Relaxed structures: P21/c HfO2(111) on P63/mmc LaSeF(10-10)

2 cells of HfO2(111) on 3 of LaSeF(10-10), with [10-1] along [0001]; the film is strained by +4.2% and +1.9% in the plane and −2.3% along its normal. The learned potential PET-MAD placed the film on the substrate, for up to three pairs of terminations. DFT then relaxed up to 6 Å on each side of the interface, with the rest of the substrate held and the rest of the film rigid, and the same atoms of each slab alone.

The interface (30 F, 56 Hf, 30 La, 112 O and 30 Se atoms), relaxed in r2SCAN+rVV10:
258
Lattice="0 8.193 0 -12.6161 0 0 0 0 51.84" pbc="T T F"
F -8.41 2.047 6.572
F -4.205 2.047 6.572
F 0 2.047 6.572
La -10.514 2.048 7.784
La -6.308 2.048 7.784
La -2.103 2.048 7.784
Se -8.41 4.127 8.94
Se -4.205 4.127 8.94
Se 0 4.127 8.94
Se -8.41 8.161 8.94
Se -4.205 8.161 8.94
Se 0 8.161 8.94
F -10.512 2.046 10.142
F -6.306 2.046 10.142
F -2.101 2.046 10.142
La -10.514 6.142 10.134
La -6.309 6.142 10.134
La -2.103 6.142 10.134
La -12.615 2.049 11.351
La -8.409 2.049 11.351
La -4.204 2.049 11.351
F -8.41 6.142 11.376
F -4.204 6.142 11.376
F 0.001 6.142 11.376
Se -10.517 4.101 12.574
Se -6.311 4.101 12.574
Se -2.106 4.101 12.574
Se -10.517 8.185 12.573
Se -6.312 8.185 12.573
Se -2.106 8.185 12.573
F -8.411 2.048 13.788
F -4.205 2.048 13.788
F 0 2.048 13.788
La -8.411 6.145 13.788
La -4.205 6.145 13.788
La 0 6.145 13.788
La -10.513 2.048 15.002
La -6.308 2.048 15.002
La -2.103 2.048 15.002
F -10.513 6.145 15.002
F -6.308 6.145 15.002
F -2.103 6.145 15.002
Se -8.411 0 16.216
Se -4.205 0 16.216
Se 0 0 16.216
Se -8.411 4.096 16.216
Se -4.205 4.096 16.216
Se 0 4.096 16.216
F -10.513 2.048 17.43
F -6.308 2.048 17.43
F -2.103 2.048 17.43
La -10.513 6.145 17.43
La -6.308 6.145 17.43
La -2.103 6.145 17.43
La -8.411 2.048 18.644
La -4.205 2.048 18.644
La 0 2.048 18.644
F -8.411 6.145 18.644
F -4.205 6.145 18.644
F 0 6.145 18.644
Se -10.52 0.029 19.853
Se -6.316 0.008 19.851
Se -2.086 0.011 19.856
Se -10.523 4.091 19.869
Se -6.306 4.083 19.863
Se -2.105 4.065 19.863
La -12.6 6.149 21.043
F -4.203 1.936 21.078
F -8.413 2.029 21.078
F -0.003 2.037 21.137
La -4.244 6.147 21.077
La -8.39 6.171 21.072
F -2.093 6.153 22.157
F -10.522 6.252 22.225
La -6.296 2.029 22.291
La -2.122 2.006 22.334
La -10.51 2.104 22.306
F -6.314 6.192 22.307
Se -4.225 4.024 23.362
Se -8.491 4.137 23.381
Se -8.336 0.11 23.608
Se -12.592 4.088 23.606
Se -0.039 0.04 23.678
Se -4.189 8.188 23.721
La -2.046 6.037 24.5
La -10.393 6.415 24.603
La -6.386 5.874 24.76
F -3.818 5.492 25.893
F -7.065 3.976 26.093
F -10.54 4.742 26.22
O -8.445 6.516 26.455
O -1.131 5.558 26.681
O -1.87 2.458 26.772
O -11.128 7.396 26.831
O -11.524 2.416 26.914
O -4.863 3.131 27.042
O -5.768 6.534 26.991
O -8.261 1.356 27.221
Hf -0.4 3.613 27.362
Hf -10.359 1.028 27.658
Hf -7.245 7.731 27.668
Hf -3.46 1.881 27.803
Hf -6.891 2.898 27.811
Hf -4.39 5.048 27.78
Hf -9.824 5.714 27.868
Hf -0.433 7.099 27.915
O -2.222 0.015 28.176
O -5.772 1.066 28.214
O -8.582 4.17 28.318
O -11.865 5.317 28.376
O -9.139 7.518 28.709
O -3.01 3.66 28.751
O -11.994 0.417 28.875
O -5.919 4.526 28.927
O -3.918 6.271 29.325
O -10.139 2.122 29.386
O -0.403 3.214 29.45
O -6.758 7.278 29.636
O -7.316 2.4 29.814
O -1.018 6.502 29.773
O -3.756 1.378 29.887
O -10.044 5.433 30.051
Hf -2.705 7.685 30.201
Hf -8.999 3.554 30.28
Hf -5.919 0.96 30.389
Hf -12.183 5.025 30.426
Hf -11.815 1.534 30.552
Hf -5.543 5.657 30.608
Hf -2.416 3.074 30.662
Hf -8.719 7.121 30.718
O -1.308 1.162 30.964
O -7.605 5.235 31.03
O -10.412 0.087 31.145
O -4.108 4.213 31.155
O -11.052 3.403 31.371
O -4.714 7.534 31.364
O -7.567 0.355 31.629
O -1.244 4.428 31.605
O -5.753 2.125 32.092
O -12.061 6.221 32.092
O -8.605 3.135 32.33
O -2.297 7.231 32.33
O -2.929 2.361 32.577
O -9.237 6.457 32.577
O -12.019 1.31 32.715
O -5.711 5.407 32.715
Hf -4.609 3.527 33.048
Hf -10.917 7.623 33.048
Hf -1.513 0.903 33.146
Hf -7.821 5 33.146
Hf -7.383 1.489 33.314
Hf -1.075 5.585 33.314
Hf -10.596 2.961 33.413
Hf -4.288 7.058 33.413
O -9.494 1.08 33.743
O -3.185 5.176 33.743
O -5.969 0.029 33.882
O -12.277 4.125 33.882
O -6.601 3.355 34.13
O -0.293 7.452 34.13
O -3.144 0.266 34.369
O -9.452 4.362 34.369
O -1.309 2.042 34.837
O -7.617 6.138 34.837
O -4.161 3.052 35.075
O -10.469 7.148 35.075
O -11.101 2.278 35.322
O -4.793 6.375 35.322
O -7.575 1.227 35.461
O -1.267 5.324 35.461
Hf -0.165 3.444 35.793
Hf -6.473 7.54 35.793
Hf -9.685 0.82 35.891
Hf -3.377 4.917 35.891
Hf -2.939 1.406 36.059
Hf -9.248 5.502 36.059
Hf -6.152 2.878 36.158
Hf -12.46 6.975 36.158
O -5.05 0.997 36.488
O -11.358 5.093 36.488
O -7.833 4.042 36.627
O -1.525 8.139 36.627
O -2.157 3.272 36.875
O -8.465 7.369 36.875
O -11.316 0.183 37.114
O -5.008 4.279 37.114
O -9.481 1.959 37.582
O -3.173 6.056 37.582
O -12.334 2.969 37.82
O -6.025 7.065 37.82
O -6.657 2.195 38.067
O -0.349 6.292 38.067
O -3.131 1.144 38.206
O -9.439 5.241 38.206
Hf -8.337 3.361 38.538
Hf -2.029 7.457 38.538
Hf -5.241 0.737 38.636
Hf -11.549 4.834 38.636
Hf -11.111 1.323 38.804
Hf -4.803 5.419 38.804
Hf -1.708 2.795 38.903
Hf -8.016 6.892 38.903
O -0.605 0.914 39.233
O -6.914 5.01 39.233
O -3.389 3.959 39.372
O -9.697 8.056 39.372
O -10.329 3.189 39.62
O -4.021 7.286 39.62
O -6.872 0.1 39.859
O -0.564 4.196 39.859
O -5.06 1.865 40.342
O -11.368 5.961 40.342
O -7.898 2.892 40.59
O -1.59 6.988 40.59
O -2.204 2.14 40.804
O -8.512 6.237 40.804
O -11.314 1.076 40.955
O -5.006 5.172 40.955
Hf -3.914 3.279 41.252
Hf -10.222 7.375 41.252
Hf -0.804 0.688 41.377
Hf -7.112 4.784 41.377
Hf -6.736 1.283 41.548
Hf -0.428 5.38 41.548
Hf -9.907 2.721 41.715
Hf -3.599 6.817 41.715
O -8.854 0.854 41.979
O -2.546 4.951 41.979
O -11.651 3.878 42.144
O -5.343 7.975 42.144
O -5.891 3.125 42.378
O -12.199 7.222 42.378
O -2.469 0.102 42.575
O -8.777 4.199 42.575
O -0.507 1.738 43.088
O -6.815 5.834 43.088
O -3.428 2.798 43.219
O -9.736 6.895 43.219
O -6.972 1.081 43.708
O -10.329 2.183 43.715
O -0.664 5.178 43.708
O -4.02 6.28 43.715
Hf -9.057 0.388 44.115
Hf -12.053 3.41 44.051
Hf -2.749 4.484 44.115
Hf -5.745 7.506 44.051
Hf -2.064 1.137 44.285
Hf -8.372 5.234 44.285
Hf -5.513 2.752 44.392
Hf -11.821 6.849 44.392
O -4.549 0.888 44.803
O -10.857 4.984 44.803
O -1.399 3.05 44.997
O -7.221 3.782 44.972
O -7.707 7.147 44.997
O -0.913 7.878 44.972
O -4.285 4.016 45.283
O -10.593 8.112 45.283

The strained slab of P21/c HfO2(111) alone (56 Hf and 112 O atoms), relaxed in r2SCAN+rVV10:
168
Lattice="0 8.193 0 -12.6161 0 0 0 0 32" pbc="T T F"
O -2.038 2.311 6.697
O -8.346 6.407 6.698
O -11.716 2.542 7.032
O -4.915 3.273 6.989
O -5.408 6.638 7.032
O -11.223 7.37 6.989
O -8.106 1.346 7.197
O -1.798 5.443 7.197
Hf -0.822 3.576 7.595
Hf -7.13 7.672 7.595
Hf -10.55 1.099 7.694
Hf -4.241 5.196 7.694
Hf -3.575 1.839 7.859
Hf -6.879 2.922 7.938
Hf -9.883 5.936 7.859
Hf -0.571 7.019 7.938
O -2.289 0.04 8.27
O -5.667 1.145 8.275
O -8.597 4.136 8.27
O -11.975 5.241 8.275
O -2.876 3.516 8.759
O -9.184 7.612 8.759
O -12.112 0.482 8.899
O -5.804 4.578 8.899
O -10.158 2.125 9.407
O -3.85 6.222 9.407
O -0.433 3.194 9.605
O -6.742 7.29 9.605
O -7.285 2.445 9.845
O -0.977 6.541 9.845
O -3.777 1.371 9.993
O -10.086 5.467 9.993
Hf -9.025 3.598 10.267
Hf -2.717 7.695 10.267
Hf -5.889 0.941 10.432
Hf -12.197 5.038 10.432
Hf -11.823 1.535 10.601
Hf -5.515 5.632 10.601
Hf -2.406 3.045 10.729
Hf -8.714 7.141 10.729
O -1.312 1.145 11.025
O -7.62 5.241 11.025
O -10.42 0.084 11.175
O -4.112 4.181 11.175
O -11.035 3.43 11.392
O -4.727 7.526 11.392
O -7.565 0.356 11.641
O -1.257 4.452 11.641
O -5.755 2.121 12.12
O -12.063 6.217 12.12
O -8.608 3.13 12.359
O -2.3 7.227 12.359
O -2.931 2.357 12.605
O -9.239 6.453 12.605
O -12.022 1.306 12.744
O -5.714 5.403 12.744
Hf -4.612 3.522 13.076
Hf -10.92 7.619 13.076
Hf -1.515 0.899 13.175
Hf -7.824 4.995 13.175
Hf -7.386 1.484 13.342
Hf -1.078 5.581 13.342
Hf -10.599 2.957 13.442
Hf -4.291 7.054 13.442
O -9.496 1.075 13.771
O -3.188 5.172 13.771
O -5.971 0.025 13.91
O -12.279 4.121 13.91
O -6.603 3.351 14.158
O -0.295 7.447 14.158
O -3.146 0.261 14.398
O -9.454 4.358 14.398
O -1.311 2.038 14.865
O -7.619 6.134 14.865
O -4.164 3.047 15.104
O -10.472 7.144 15.104
O -11.103 2.274 15.35
O -4.795 6.37 15.35
O -7.578 1.223 15.489
O -1.27 5.32 15.489
Hf -0.168 3.439 15.821
Hf -6.476 7.536 15.821
Hf -9.687 0.816 15.92
Hf -3.379 4.912 15.92
Hf -2.942 1.401 16.087
Hf -9.25 5.498 16.087
Hf -6.155 2.874 16.187
Hf -12.463 6.971 16.187
O -5.052 0.992 16.516
O -11.36 5.089 16.516
O -7.835 4.038 16.655
O -1.527 8.134 16.655
O -2.159 3.268 16.903
O -8.467 7.364 16.903
O -11.318 0.178 17.143
O -5.01 4.275 17.143
O -9.483 1.955 17.61
O -3.175 6.051 17.61
O -12.336 2.964 17.849
O -6.028 7.061 17.849
O -6.659 2.191 18.095
O -0.351 6.287 18.095
O -3.134 1.14 18.234
O -9.442 5.237 18.234
Hf -8.34 3.356 18.566
Hf -2.032 7.453 18.566
Hf -5.243 0.733 18.665
Hf -11.552 4.83 18.665
Hf -11.114 1.319 18.832
Hf -4.806 5.415 18.832
Hf -1.711 2.791 18.932
Hf -8.019 6.888 18.932
O -0.608 0.909 19.261
O -6.916 5.006 19.261
O -3.391 3.955 19.4
O -9.699 8.052 19.4
O -10.331 3.185 19.648
O -4.023 7.282 19.648
O -6.874 0.095 19.887
O -0.566 4.192 19.887
O -5.062 1.86 20.371
O -11.37 5.957 20.371
O -7.9 2.887 20.618
O -1.592 6.984 20.618
O -2.206 2.136 20.832
O -8.514 6.232 20.832
O -11.316 1.071 20.984
O -5.008 5.168 20.984
Hf -3.916 3.274 21.281
Hf -10.224 7.371 21.281
Hf -0.806 0.683 21.406
Hf -7.115 4.78 21.406
Hf -6.739 1.279 21.577
Hf -0.431 5.375 21.577
Hf -9.909 2.716 21.744
Hf -3.601 6.813 21.744
O -8.857 0.85 22.008
O -2.548 4.947 22.008
O -11.653 3.874 22.173
O -5.345 7.97 22.173
O -5.893 3.121 22.407
O -12.201 7.217 22.407
O -2.471 0.098 22.604
O -8.779 4.195 22.604
O -0.509 1.733 23.116
O -6.817 5.83 23.116
O -3.431 2.794 23.248
O -9.739 6.89 23.248
O -6.974 1.077 23.737
O -10.331 2.179 23.744
O -0.666 5.173 23.737
O -4.023 6.276 23.744
Hf -9.059 0.383 24.143
Hf -12.055 3.406 24.079
Hf -2.751 4.48 24.143
Hf -5.747 7.502 24.079
Hf -2.066 1.133 24.314
Hf -8.374 5.229 24.314
Hf -5.515 2.748 24.421
Hf -11.823 6.845 24.421
O -4.551 0.883 24.832
O -10.859 4.98 24.832
O -1.402 3.046 25.026
O -7.223 3.777 25
O -7.71 7.143 25.026
O -0.915 7.874 25
O -4.287 4.011 25.311
O -10.595 8.108 25.311
